ZnGa2Po2Te2 (C2)

This crystal was modelled from ZnGa2Po4 (I-4; itself a constructed crystal) by rearranging the Zn and Ga atoms into a pattern of space group I-42m, then replacing 50% of the Po by Te in an ordered pattern.

VASP relaxed the cell in PBEsol, with PBE PAW potentials (Zn, Ga_d, Te, Po_d), a 450 eV cutoff, Gaussian smearing of 0.02 eV. That geometry also served for the hybrid HSE06 (VASP). A copy was also relaxed with the machine-learned potential PET-MAD-S 1.6.

Computing times, on virtual CPUs of a shared Intel Xeon server
Method | k-points | One run
PBEsol (VASP) | 4×4×4 | 5.1 min on 1 CPU
r2SCAN (VASP) | 4×4×4 | 3.3 min on 12 CPUs
v2-sregTM (VASP) | 4×4×4 | 7.3 min on 4 CPUs
SCAN0 (VASP) | 3×3×3 | 9.5 min on 16 CPUs
HSE06 (VASP) | 3×3×3 | 6.4 min on 16 CPUs
PET-MAD-S 1.6 | n/a | 1.2 s on 1 CPU
One run is the wall time to compute the 7-atom cell from scratch, at fixed geometry with those k-points, plus any analysis of its bands, orbitals and charges, which differs between methods.

Spin-orbit coupling is left out of the properties listed below, though the crystal holds Te. Spin-orbit coupling splits the 6p bands of Po by 2 eV or more, so the gaps, masses and densities of states of a method without it are rough.

Property | PBEsol | HSE06 | PET-MAD-S 1.6
Band gap (eV) | 0.15 | 0.81 | n/a
Formation energy (eV/atom) | −0.227 | n/a | −0.360
Volume per atom (Å³) | 30.87 | n/a | 31.75
Bulk modulus (GPa) | n/a | n/a | 33

The PBEsol gap is so narrow that the bands may be crossed or inverted. SCAN0 typically makes a semiconductor's gap 0.7 eV too wide. The hybrid SCAN0 in the program VASP disagrees on the band gap, giving 1.38 eV.

At 0 K, PET-MAD-S 1.6 finds no imaginary vibration in a supercell of 56 atoms.

{"space_group": "C2 (No. 5)", "abc_angstrom": [13.423, 5.965, 6.002], "angles": [90, 115.94, 90], "sites": [["Ga", "4c", 0.2507, 0.2487, 0.2478], ["Zn", "2a", 0, 0.743, 0], ["Po", "4c", 0.1092, 0.0266, 0.3879], ["Te", "4c", 0.1166, 0.4783, 0.8506]]}